Relaxed structures from a DFT study of the gas-phase silylation TaCl5 + Si2Cl6 → Ta(SiCl3)Cl4 + SiCl4

They can include metastable forms and fragments. Learned potentials proposed many of the starting structures.

A free molecule (7 Cl, 1 Si and 1 Ta atoms, singlet), relaxed in ωB97X-D3(BJ):
9
pbc="F F F"
Ta 0.141 -0.615 0.964
Cl 0.949 -2.715 1.118
Cl -0.417 0.261 2.996
Cl 2.22 0.353 0.805
Cl -1.972 -1.294 0.365
Cl -1.541 0.188 -2.673
Si -0.073 0.535 -1.317
Cl -0.766 1.93 0.105
Cl 1.458 1.358 -2.364

The products' complex (11 Cl, 2 Si and 1 Ta atoms, singlet), relaxed in ωB97X-D3(BJ):
14
pbc="F F F"
Ta -0.231 0.084 2.174
Cl 0.46 -2.06 2.051
Cl -0.619 0.642 4.351
Cl 2.141 -0.978 -1.12
Cl 1.89 0.961 2.023
Cl -2.407 -0.403 1.609
Cl -2.095 1.59 -1.154
Si -0.52 1.607 0.125
Cl -1.044 2.755 1.818
Cl 0.973 2.56 -0.864
Si 0.721 -1.551 -2.435
Cl -0.97 -1.971 -1.415
Cl 0.364 -0.047 -3.727
Cl 1.338 -3.188 -3.435

The products' complex (11 Cl, 2 Si and 1 Ta atoms, singlet), relaxed in ωB97X-D3(BJ):
14
pbc="F F F"
Ta 1.982 0.499 0.824
Cl 2.161 0.634 -1.464
Cl 4.207 0.637 1.309
Cl 1.004 2.524 1.025
Cl -2.025 0.293 0.818
Cl 1.29 -0.238 2.891
Cl 2.718 -2.194 0.351
Si 0.695 -1.617 0.165
Cl -0.378 -2.815 1.402
Cl 0.021 -2.022 -1.707
Si -2.743 0.92 -0.971
Cl -3.563 -0.643 -1.94
Cl -4.14 2.336 -0.649
Cl -1.229 1.686 -2.053
